Relaxed point defects in La4Sb3 (I-43d)

Each is one defect in a periodic cell, named by the atoms that it adds and removes. Nearby atoms may have rearranged, and its site needn't be the most stable one. Unless it was free, the lattice is the bulk crystal's, which may come from another functional.

One La vacancy (La31Sb24), relaxed in r2SCAN+rVV10:
55
Lattice="9.6749 9.6749 0 0 -9.6749 9.6749 9.6749 0 -9.6749" pbc="T T T"
La 16.258 7.906 -7.931
Sb 15.73 4.823 -7.236
La 12.756 3.081 -6.594
Sb 9.657 2.509 -5.94
La 10.367 -0.57 -5.768
La 18.678 5.543 -5.519
Sb 7.288 -1.177 -4.851
Sb 12.114 6.055 -4.852
La 13.834 -0.673 -4.101
La 15.212 5.537 -4.137
La 13.831 9.003 -4.131
Sb 14.498 2.439 -3.62
La 17.581 1.744 -3.092
La 7.955 1.759 -3.091
La 11.403 3.119 -3.078
Sb 10.851 -0.014 -2.508
Sb 8.498 -4.851 -2.386
Sb 8.468 4.877 -2.411
La 7.919 -1.755 -1.755
La 11.419 6.583 -1.769
La 11.434 -3.091 -1.72
Sb 4.824 -2.386 -1.177
Sb 14.552 -2.411 -1.207
La 13.796 0.672 -0.657
La 5.574 4.159 -0.673
La 15.218 4.156 -0.672
La 3.907 0.692 -0.57
Sb 12.183 -5.94 -0.018
Sb 7.167 1.176 -0.014
Sb 16.912 1.192 0.024
Sb 12.111 3.617 0.008
La 10.312 0.637 0.637
La 9.105 -5.768 0.692
La 9.018 4.122 0.672
Sb 9.661 -2.508 1.176
Sb 9.699 7.237 1.192
La 3.128 -3.114 1.734
La 12.793 -3.078 1.729
La 6.584 -1.72 1.759
Sb 6.086 -4.839 2.422
Sb 13.291 0.008 2.436
Sb 3.735 -0.018 2.509
La 6.561 -7.94 3.128
La 6.597 1.729 3.119
La 12.781 3.106 3.106
Sb 9.683 2.436 3.617
La 10.347 -0.657 4.122
La 9.002 -4.101 4.159
Sb 2.422 -3.588 4.835
Sb 7.264 -1.207 4.877
La 5.52 -4.155 5.52
Sb 4.835 -7.253 6.086
La 1.734 -6.546 6.561
Sb 10.867 0.024 7.237
La 7.998 -1.677 7.998

One Sb vacancy (La32Sb23), relaxed in r2SCAN+rVV10:
55
Lattice="9.6749 9.6749 0 0 -9.6749 9.6749 9.6749 0 -9.6749" pbc="T T T"
La 10.294 0.716 -9.024
La 16.239 7.944 -7.953
Sb 15.727 4.841 -7.25
La 12.817 3.04 -6.564
Sb 9.69 2.395 -6.065
La 10.294 -0.716 -5.489
La 18.657 5.526 -5.523
Sb 7.229 -1.208 -4.834
Sb 12.104 6.016 -4.831
La 13.789 -0.693 -4.216
La 15.207 5.51 -4.154
La 13.815 9.001 -4.132
Sb 14.52 2.392 -3.658
La 7.924 1.739 -3.084
La 17.624 1.733 -3.107
La 11.415 3.081 -3.126
Sb 8.466 -4.837 -2.419
Sb 10.879 -0.006 -2.415
Sb 8.466 4.837 -2.419
La 11.399 -3.102 -1.746
La 7.949 -1.733 -1.731
La 11.415 6.594 -1.711
Sb 4.845 -2.392 -1.18
Sb 14.502 -2.425 -1.24
La 13.815 0.674 -0.705
La 5.516 4.13 -0.662
La 15.207 4.165 -0.684
La 4.114 0.693 -0.621
Sb 12.086 -6.076 0.027
Sb 7.241 1.191 0.024
Sb 16.904 1.208 -0.004
Sb 12.104 3.659 -0.006
La 8.982 -5.526 0.686
La 10.367 0.696 0.688
La 9.007 4.172 0.68
Sb 9.702 -2.422 1.211
Sb 9.69 7.28 1.228
La 12.791 -3.124 1.745
La 3.142 -3.04 1.726
La 6.637 -1.768 1.703
Sb 6.052 -4.841 2.413
Sb 13.303 0 2.419
La 6.564 -7.944 3.115
La 6.637 1.768 3.135
La 12.791 3.124 3.093
Sb 9.702 2.422 3.627
La 10.367 -0.696 4.149
La 9.007 -4.172 4.158
Sb 2.411 -3.599 4.811
Sb 7.241 -1.191 4.814
La 5.516 -4.13 5.5
Sb 4.827 -7.25 6.078
La 1.724 -6.572 6.583
Sb 10.879 0.006 7.253
La 7.924 -1.739 7.922
